Relaxed structures from a DFT study of SiH3N(CH3)2 adsorbed on Si-terminated CoSi2(111)

They can include metastable forms and reference structures, such as a clean host or a free molecule. Learned potentials proposed many of the starting structures, and made any amorphous part.

A slab (C2Co36H9NSi73), relaxed in rev-vdW-DF2 with the first 54 atoms held:
121
Lattice="11.3475 0 0 -5.6737 9.8272 0 0 0 27.5" pbc="T T F"
Si 0 2.184 6
Si 3.783 2.184 6
Si 7.565 2.184 6
Si -1.891 5.46 6
Si 1.891 5.46 6
Si 5.674 5.46 6
Si -3.782 8.735 6
Si 0 8.735 6
Si 3.783 8.735 6
Co 1.891 1.092 6.772
Co 5.674 1.092 6.772
Co 9.456 1.092 6.772
Co 0 4.368 6.772
Co 3.783 4.368 6.772
Co 7.565 4.368 6.772
Co -1.891 7.643 6.772
Co 1.891 7.643 6.772
Co 5.674 7.643 6.772
Si 0 0 7.544
Si 3.783 0 7.544
Si 7.565 0 7.544
Si -1.891 3.276 7.544
Si 1.891 3.276 7.544
Si 5.674 3.276 7.544
Si -3.783 6.552 7.544
Si 0 6.552 7.544
Si 3.783 6.552 7.544
Si 1.891 1.092 9.088
Si 5.674 1.092 9.088
Si 9.456 1.092 9.088
Si 0 4.368 9.088
Si 3.783 4.368 9.088
Si 7.565 4.368 9.088
Si -1.891 7.643 9.088
Si 1.891 7.643 9.088
Si 5.674 7.643 9.088
Co 0 0 9.861
Co 3.783 0 9.861
Co 7.565 0 9.861
Co -1.891 3.276 9.861
Co 1.891 3.276 9.861
Co 5.674 3.276 9.861
Co -3.783 6.552 9.861
Co 0 6.552 9.861
Co 3.783 6.552 9.861
Si 0 2.184 10.633
Si 3.783 2.184 10.633
Si 7.565 2.184 10.633
Si -1.891 5.46 10.633
Si 1.891 5.46 10.633
Si 5.674 5.46 10.633
Si -3.782 8.735 10.633
Si 0 8.735 10.633
Si 3.783 8.735 10.633
Si -1.857 3.255 12.188
Si 1.922 3.257 12.193
Si 5.71 3.256 12.194
Si -3.747 6.529 12.194
Si 0.034 6.527 12.195
Si 3.82 6.533 12.192
Si -5.64 9.808 12.194
Si -1.857 9.807 12.194
Si 1.929 9.808 12.194
Co 0.03 2.165 12.94
Co 3.811 2.168 12.936
Co 7.598 2.166 12.942
Co -1.861 5.439 12.943
Co 1.926 5.443 12.935
Co 5.706 5.441 12.936
Co -3.751 8.716 12.939
Co 0.033 8.715 12.936
Co 3.816 8.718 12.937
Si 1.916 1.077 13.71
Si 5.7 1.077 13.701
Si 9.483 1.081 13.717
Si 0.024 4.35 13.708
Si 3.81 4.355 13.712
Si 7.594 4.35 13.717
Si -1.865 7.626 13.708
Si 1.921 7.629 13.711
Si 5.699 7.627 13.713
Si 1.921 5.443 15.248
Si 0.023 2.172 15.266
Si 3.805 2.168 15.251
Si 7.594 2.17 15.269
Si -1.866 5.435 15.271
Si 5.708 5.442 15.253
Si -3.754 8.719 15.255
Si 0.029 8.72 15.252
Si 3.813 8.731 15.252
Co 1.917 1.077 16.011
Co 5.692 1.073 15.996
Co 9.48 1.1 16.023
Co 0.02 4.349 16.005
Co 7.601 4.343 16.025
Co 3.81 4.358 16.016
Co -1.866 7.63 16.009
Co 1.927 7.631 16.014
Co 5.697 7.625 16.017
Si 1.912 3.271 16.678
Si 5.689 3.261 16.663
Si -3.764 6.538 16.683
Si 0.029 6.545 16.652
Si 3.805 6.54 16.694
Si -5.656 9.811 16.67
Si -1.871 9.815 16.693
Si 1.914 9.818 16.676
Si -1.868 3.279 16.832
H 7.319 1.809 18.909
H 0.127 2.498 18.899
N -1.819 3.354 18.894
H -2.032 5.476 18.895
H -0.353 4.88 19.066
H 10.147 1.33 19.163
C -0.842 2.341 19.399
C -1.398 4.708 19.362
H 7.055 4.232 19.501
Si 7.874 3.002 19.593
H -0.716 2.453 20.487
H -1.484 4.771 20.46
H 8.17 2.698 21.027

A slab (C2Co36H9NSi73), relaxed in rev-vdW-DF2 with the first 54 atoms held:
121
Lattice="11.3475 0 0 -5.6737 9.8272 0 0 0 27.5" pbc="T T F"
Si 0 2.184 6
Si 3.783 2.184 6
Si 7.565 2.184 6
Si -1.891 5.46 6
Si 1.891 5.46 6
Si 5.674 5.46 6
Si -3.782 8.735 6
Si 0 8.735 6
Si 3.783 8.735 6
Co 1.891 1.092 6.772
Co 5.674 1.092 6.772
Co 9.456 1.092 6.772
Co 0 4.368 6.772
Co 3.783 4.368 6.772
Co 7.565 4.368 6.772
Co -1.891 7.643 6.772
Co 1.891 7.643 6.772
Co 5.674 7.643 6.772
Si 0 0 7.544
Si 3.783 0 7.544
Si 7.565 0 7.544
Si -1.891 3.276 7.544
Si 1.891 3.276 7.544
Si 5.674 3.276 7.544
Si -3.783 6.552 7.544
Si 0 6.552 7.544
Si 3.783 6.552 7.544
Si 1.891 1.092 9.088
Si 5.674 1.092 9.088
Si 9.456 1.092 9.088
Si 0 4.368 9.088
Si 3.783 4.368 9.088
Si 7.565 4.368 9.088
Si -1.891 7.643 9.088
Si 1.891 7.643 9.088
Si 5.674 7.643 9.088
Co 0 0 9.861
Co 3.783 0 9.861
Co 7.565 0 9.861
Co -1.891 3.276 9.861
Co 1.891 3.276 9.861
Co 5.674 3.276 9.861
Co -3.783 6.552 9.861
Co 0 6.552 9.861
Co 3.783 6.552 9.861
Si 0 2.184 10.633
Si 3.783 2.184 10.633
Si 7.565 2.184 10.633
Si -1.891 5.46 10.633
Si 1.891 5.46 10.633
Si 5.674 5.46 10.633
Si -3.782 8.735 10.633
Si 0 8.735 10.633
Si 3.783 8.735 10.633
Si -1.856 3.254 12.194
Si 1.927 3.253 12.192
Si 5.709 3.253 12.193
Si -3.747 6.532 12.194
Si 0.038 6.534 12.193
Si 3.814 6.534 12.193
Si -5.641 9.809 12.194
Si -1.855 9.807 12.193
Si 1.924 9.808 12.187
Co 0.033 2.166 12.936
Co 3.815 2.163 12.936
Co 7.596 2.164 12.942
Co -1.856 5.443 12.937
Co 1.923 5.438 12.934
Co 5.703 5.442 12.935
Co -3.752 8.718 12.938
Co 0.031 8.719 12.941
Co 3.812 8.72 12.941
Si 1.918 1.078 13.713
Si 5.704 1.074 13.717
Si 9.48 1.076 13.715
Si 3.808 4.349 13.709
Si 0.028 4.351 13.713
Si 7.592 4.353 13.7
Si -1.864 7.631 13.71
Si 1.918 7.631 13.707
Si 5.698 7.629 13.707
Si 1.918 5.443 15.247
Si 5.702 5.444 15.249
Si 0.023 2.164 15.252
Si 3.819 2.16 15.252
Si 7.592 2.166 15.268
Si -1.86 5.448 15.254
Si -3.755 8.72 15.255
Si 0.033 8.723 15.268
Si 3.803 8.726 15.268
Co 1.917 1.082 16.017
Co 5.72 1.068 16.024
Co 9.468 1.074 16.022
Co 3.806 4.344 16.011
Co 0.031 4.35 16.018
Co 7.59 4.362 15.995
Co -1.867 7.629 16.011
Co 1.916 7.636 16.004
Co 5.7 7.63 16.008
Si -1.87 3.269 16.66
Si 1.913 3.263 16.694
Si 5.694 3.262 16.678
Si -3.763 6.541 16.693
Si 0.026 6.539 16.678
Si 3.803 6.528 16.651
Si -5.654 9.821 16.68
Si -1.873 9.819 16.674
Si 1.924 9.807 16.832
H 7.405 2.587 18.903
H 0.262 8.458 18.899
H 3.914 8.861 18.893
N 1.966 9.727 18.895
H 2.565 7.698 19.067
H 5.575 0.361 19.161
C 2.934 8.69 19.362
C 0.603 9.378 19.399
H 9.63 1.604 19.512
Si 8.154 1.511 19.596
H 3.033 8.735 20.459
H 0.637 9.215 20.487
H 7.733 1.411 21.027

A slab (C2Co36H9NSi73), relaxed in rev-vdW-DF2 with the first 54 atoms held:
121
Lattice="11.3475 0 0 -5.6737 9.8272 0 0 0 27.5" pbc="T T F"
Si 0 2.184 6
Si 3.783 2.184 6
Si 7.565 2.184 6
Si -1.891 5.46 6
Si 1.891 5.46 6
Si 5.674 5.46 6
Si -3.782 8.735 6
Si 0 8.735 6
Si 3.783 8.735 6
Co 1.891 1.092 6.772
Co 5.674 1.092 6.772
Co 9.456 1.092 6.772
Co 0 4.368 6.772
Co 3.783 4.368 6.772
Co 7.565 4.368 6.772
Co -1.891 7.643 6.772
Co 1.891 7.643 6.772
Co 5.674 7.643 6.772
Si 0 0 7.544
Si 3.783 0 7.544
Si 7.565 0 7.544
Si -1.891 3.276 7.544
Si 1.891 3.276 7.544
Si 5.674 3.276 7.544
Si -3.783 6.552 7.544
Si 0 6.552 7.544
Si 3.783 6.552 7.544
Si 1.891 1.092 9.088
Si 5.674 1.092 9.088
Si 9.456 1.092 9.088
Si 0 4.368 9.088
Si 3.783 4.368 9.088
Si 7.565 4.368 9.088
Si -1.891 7.643 9.088
Si 1.891 7.643 9.088
Si 5.674 7.643 9.088
Co 0 0 9.861
Co 3.783 0 9.861
Co 7.565 0 9.861
Co -1.891 3.276 9.861
Co 1.891 3.276 9.861
Co 5.674 3.276 9.861
Co -3.783 6.552 9.861
Co 0 6.552 9.861
Co 3.783 6.552 9.861
Si 0 2.184 10.633
Si 3.783 2.184 10.633
Si 7.565 2.184 10.633
Si -1.891 5.46 10.633
Si 1.891 5.46 10.633
Si 5.674 5.46 10.633
Si -3.782 8.735 10.633
Si 0 8.735 10.633
Si 3.783 8.735 10.633
Si -1.857 3.257 12.187
Si 1.925 3.256 12.193
Si 5.711 3.256 12.193
Si -3.748 6.53 12.194
Si 0.035 6.529 12.194
Si 3.817 6.529 12.192
Si -5.642 9.81 12.193
Si -1.857 9.808 12.194
Si 1.929 9.81 12.194
Co 0.031 2.168 12.94
Co 3.815 2.167 12.938
Co 7.598 2.168 12.942
Co -1.86 5.441 12.942
Co 1.923 5.44 12.936
Co 5.705 5.441 12.936
Co -3.755 8.719 12.936
Co 0.034 8.718 12.936
Co 3.814 8.714 12.934
Si 1.916 1.079 13.709
Si 5.702 1.078 13.708
Si 9.483 1.08 13.707
Si 0.022 4.35 13.717
Si 3.809 4.354 13.713
Si 7.594 4.352 13.715
Si -1.866 7.628 13.701
Si 1.919 7.626 13.71
Si 5.698 7.627 13.711
Si 3.81 8.72 15.248
Si 0.022 2.171 15.266
Si 3.81 2.168 15.255
Si 7.598 2.176 15.27
Si -1.865 5.442 15.268
Si 1.91 5.437 15.251
Si 5.705 5.44 15.252
Si -3.758 8.725 15.251
Si 0.027 8.72 15.252
Co 1.917 1.078 16.011
Co 5.698 1.079 16.008
Co 9.482 1.085 16.004
Co 0.004 4.344 16.023
Co 3.809 4.358 16.017
Co 7.603 4.35 16.022
Co -1.866 7.638 15.995
Co 1.919 7.62 16.014
Co 5.694 7.626 16.015
Si 1.913 3.27 16.671
Si 5.694 3.269 16.682
Si -3.764 6.547 16.662
Si 0.019 6.537 16.676
Si 3.803 6.539 16.694
Si -5.66 9.813 16.677
Si -1.871 9.817 16.693
Si 1.911 9.806 16.652
Si 9.464 3.256 16.831
H -0.226 1.9 18.896
H 7.47 2.323 18.892
N 9.423 3.177 18.894
H -1.673 5.862 18.901
H 8.811 1.152 19.064
H 0.142 3.628 19.162
C 8.449 2.146 19.36
C -0.563 2.821 19.398
H 7.443 4.895 19.511
Si -2.429 4.791 19.594
H 8.35 2.19 20.458
H -0.599 2.655 20.486
H -2.009 4.69 21.026
